Relaxed surfaces of ReBr3 (R-3m)

Miller indices refer to the conventional cell with roughly a = 10.8 Å, c = 23.0 Å. A slab's termination, or an adsorbate's site, needn't be the most stable one. Unless it was free, the lattice is the bulk crystal's, which may come from another functional.

A (12-32) slab (72 Br and 24 Re atoms), relaxed in r2SCAN:
96
Lattice="14.6351 0 0 -5.6559 15.7721 0 0 0 29.9953" pbc="T T F"
Br 3.06 3.97 7.02
Br 12.728 1.019 7.581
Br 1.998 0.719 7.692
Br 9.318 1.593 7.901
Br 5.405 0.498 8.329
Re 3.849 2.287 8.532
Br 11.75 4.05 9.082
Br 5.785 3.838 9.194
Re 10.878 0.407 9.251
Br 6.014 13.918 9.254
Br 0.339 3.302 9.474
Re 12.586 1.953 9.959
Re 2.136 1.61 10.087
Br 2.855 5.367 10.444
Br -3.7 10.586 10.381
Br 14.383 0.287 10.632
Re 3.933 3.098 10.799
Br 5.875 7.608 10.82
Br -2.692 15.232 10.831
Br 3.287 15.461 10.778
Br 9.861 7.315 10.962
Br 9.251 3.167 11.215
Br 2.518 8.545 11.319
Re 10.788 1.316 11.48
Br -1.373 7.081 11.611
Br 5.468 1.544 11.839
Re -2.93 8.863 11.857
Br 12.604 2.902 12.33
Re 3.99 7.001 12.438
Br 4.99 10.626 12.415
Br 2.114 2.486 12.484
Br -1 10.395 12.577
Br 6.223 15.171 12.731
Br 5.077 4.726 12.764
Br 8.186 9.851 12.777
Re 5.757 8.487 13.219
Re 9.974 8.156 13.376
Br -3.942 11.9 13.844
Br 7.56 6.82 13.869
Br 9.623 1.399 14.018
Br 2.085 6.265 13.972
Br 10.777 5.985 14.085
Re -2.864 9.618 14.145
Br -0.951 14.102 14.202
Br 3.19 13.701 14.382
Br 2.458 9.726 14.525
Re 3.95 7.844 14.72
Br -4.309 15.054 14.841
Br -1.347 8.022 15.154
Re 5.029 15.232 15.275
Br 6.521 13.351 15.47
Br 5.789 9.375 15.613
Br 9.93 8.974 15.794
Br 3.858 1.319 15.91
Re -2.792 13.458 15.851
Br 12.55 1.039 16.023
Br 5.012 5.905 15.977
Br 7.076 0.484 16.127
Br -1.714 11.176 16.152
Re -0.995 14.92 16.62
Re 3.222 14.589 16.776
Br 9.558 2.578 17.232
Br 0.793 13.225 17.218
Br 2.756 7.905 17.265
Br 9.979 12.681 17.418
Br 12.521 4.818 17.511
Re 10.645 0.303 17.557
Br 3.989 12.451 17.58
Br 2.032 4.402 17.666
Re -2.726 14.213 18.138
Br 9.167 5.76 18.156
Br 1.373 0.223 18.385
Re 3.847 5.988 18.515
Br 6.462 14.531 18.676
Br 5.384 4.137 18.781
Br -0.882 15.761 19.033
Re 10.702 4.206 19.197
Br 5.693 7.615 19.218
Br 11.671 7.844 19.164
Br 3.104 15.468 19.175
Br 0.252 7.017 19.363
Br 11.781 1.937 19.551
Br -1.956 12.49 19.614
Re 12.499 5.694 19.908
Re 2.049 5.351 20.037
Br -0.339 4.002 20.521
Re 3.757 6.897 20.744
Br 2.965 9.158 20.742
Br 8.85 3.466 20.801
Br 2.885 3.254 20.913
Re 10.786 5.017 21.463
Br 9.23 6.806 21.666
Br 5.317 5.711 22.094
Br -1.998 6.585 22.303
Br 1.907 6.285 22.415
Br 11.575 3.334 22.976

A (11-23) slab (54 Br and 18 Re atoms), relaxed in r2SCAN:
72
Lattice="9.9492 0 0 -4.1599 17.6658 0 0 0 30.2889" pbc="T T F"
Br 1.47 10.61 7.262
Br -1.317 8.699 8.062
Br 7.017 3.098 8.498
Br 1.831 7.23 8.619
Re 0.102 10.507 9.205
Br 5.832 6.257 9.381
Br -1.91 11.628 9.859
Br -0.699 5.62 10.086
Re 0.197 8.262 10.078
Br 3.675 9.709 10.054
Br 1.462 12.44 10.212
Re 5.899 3.925 10.448
Br 3.603 4.167 11.022
Re 1.516 10.041 11.1
Br 5.834 1.533 11.384
Br 9.237 2.473 11.411
Re 7.141 5.699 11.505
Br -1.882 8.323 11.537
Br 1.856 0.382 11.581
Br 1.611 7.704 12.13
Br 4.571 16.487 12.302
Re 7.143 3.453 12.456
Br 5.428 6.78 12.832
Br -0.046 10.793 12.953
Br -2.291 14.941 13.011
Br 3.222 10.906 13.131
Re 0.236 0.651 13.344
Br 8.548 5.26 13.59
Br 1.638 14.031 13.829
Br 5.438 3.651 14.165
Br 1.589 2.582 14.326
Br 8.089 1.649 14.372
Re 6.037 16.105 14.364
Br -0.407 17.465 14.364
Br 5.092 13.438 14.482
Re 1.673 11.743 14.964
Re 1.586 0.231 15.325
Br 3.957 16.202 15.807
Br 5.12 10.325 15.917
Br -0.494 12.175 15.925
Re 3.011 13.535 15.924
Br 1.67 9.392 15.963
Br 7.77 8.323 16.124
Br -2.539 15.609 16.46
Br 4.661 6.714 16.699
Re 3.023 11.323 16.945
Br 0.037 1.068 17.157
Br 3.305 1.181 17.336
Br 1.391 14.699 17.278
Br 7.78 5.194 17.457
Re 6.065 8.521 17.833
Br 4.477 13.153 17.987
Br 1.648 4.27 18.159
Br 1.403 11.592 18.708
Br 5.141 3.651 18.752
Re 6.068 6.275 18.784
Br 3.971 9.501 18.877
Br 7.374 10.441 18.904
Re 1.743 1.933 19.189
Br -0.344 7.807 19.267
Re 7.309 8.05 19.841
Br -2.363 17.199 20.077
Br -0.416 2.265 20.235
Re 3.062 3.712 20.211
Br 3.958 6.354 20.203
Br 5.169 0.346 20.43
Br 7.376 5.717 20.908
Re 3.157 1.467 21.084
Br 1.428 4.744 21.67
Br 6.191 8.876 21.791
Br 4.576 3.275 22.227
Br 1.789 1.364 23.027

A (01-12) slab (36 Br and 12 Re atoms), relaxed in r2SCAN:
48
Lattice="9.9492 0 0 0 10.7331 0 0 0 28.7889" pbc="T T F"
Br 7.048 0 7.129
Br 1.911 3.666 8.938
Br 8.775 5.367 8.891
Br 1.911 7.068 8.938
Re 5.93 0 9.246
Br 5.866 2.566 9.172
Br 5.866 8.167 9.172
Br 9.274 1.702 9.583
Br 9.274 9.031 9.583
Br 3.635 0 9.873
Re 0.257 4.148 10.623
Re 0.257 6.585 10.623
Re 7.169 1.22 10.913
Re 7.169 9.513 10.913
Br 3.761 5.367 11.259
Br 8.099 3.647 11.949
Br 8.099 7.086 11.949
Br 1.593 2.811 12.343
Re 1.572 5.367 12.269
Br 1.593 7.922 12.343
Br 5.459 1.704 12.557
Br 5.459 9.029 12.557
Br 8.568 0 12.67
Br 0.001 5.367 14.257
Br 3.258 5.367 14.532
Br 4.641 0 16.119
Br 7.749 1.704 16.232
Br 7.749 9.029 16.232
Br 1.666 2.811 16.446
Br 1.666 7.922 16.446
Re 1.687 5.367 16.52
Br 5.109 3.647 16.84
Br 5.109 7.086 16.84
Br 9.448 5.367 17.53
Re 6.039 1.22 17.876
Re 6.039 9.513 17.876
Re 3.002 4.148 18.166
Re 3.002 6.585 18.166
Br 9.573 0 18.915
Br 3.934 1.702 19.205
Br 3.934 9.031 19.205
Re 7.279 0 19.543
Br 7.342 2.566 19.617
Br 7.342 8.167 19.617
Br 1.348 3.666 19.851
Br 4.434 5.367 19.898
Br 1.348 7.068 19.851
Br 6.16 0 21.66

A (11-20) slab (54 Br and 18 Re atoms), relaxed in r2SCAN:
72
Lattice="9.9492 0 0 -1.6295 14.5441 0 0 0 30.3629" pbc="T T F"
Br -0.046 1.965 7.3
Br 8.365 12.579 7.3
Br 6.53 2.675 7.84
Br 0.016 5.398 7.818
Br 8.304 9.146 7.818
Br 1.789 11.87 7.84
Re 8.548 3.678 8.651
Re -0.229 10.866 8.651
Br 2.139 3.165 9.786
Br 7.137 5.471 9.829
Br 1.182 9.073 9.829
Br 6.181 11.379 9.786
Br 8.312 0.124 9.882
Re -0.035 2.099 9.855
Re 8.355 12.445 9.855
Br 0.007 14.42 9.882
Re 8.594 3.763 11.057
Re -0.274 10.781 11.057
Br 6.484 2.442 11.536
Br 0.297 5.483 11.475
Br 8.023 9.062 11.475
Br 1.835 12.102 11.536
Br 0.006 2.075 12.408
Br 8.314 12.47 12.408
Br 4.211 5.218 12.627
Br 4.109 9.326 12.627
Br 3.885 1.814 13.475
Br 7.657 4.816 13.468
Br 0.662 9.728 13.468
Br 4.434 12.73 13.475
Re 5.542 3.495 13.964
Re 2.778 11.049 13.964
Br 6.97 1.76 15.181
Br 2.042 4.134 15.181
Re 4.229 5.144 15.181
Br 5.792 7.136 15.181
Br 2.528 7.408 15.181
Re 4.09 9.4 15.181
Br 6.278 10.41 15.181
Br 1.35 12.784 15.181
Re 5.542 3.495 16.399
Re 2.778 11.049 16.399
Br 3.885 1.814 16.888
Br 7.657 4.816 16.894
Br 0.662 9.728 16.894
Br 4.434 12.73 16.888
Br 4.211 5.218 17.736
Br 4.109 9.326 17.736
Br 0.006 2.075 17.955
Br 8.314 12.47 17.955
Br 6.484 2.442 18.827
Br 1.835 12.102 18.827
Br 0.297 5.483 18.888
Br 8.023 9.062 18.888
Re 8.594 3.763 19.306
Re -0.274 10.781 19.306
Br 8.312 0.124 20.481
Re -0.035 2.099 20.508
Br 7.137 5.471 20.533
Br 1.182 9.073 20.533
Re 8.355 12.445 20.508
Br 0.007 14.42 20.481
Br 2.139 3.165 20.577
Br 6.181 11.379 20.577
Re 8.548 3.678 21.712
Re -0.229 10.866 21.712
Br 6.53 2.675 22.523
Br 0.016 5.398 22.545
Br 8.304 9.146 22.545
Br 1.789 11.87 22.523
Br -0.046 1.965 23.063
Br 8.365 12.579 23.063
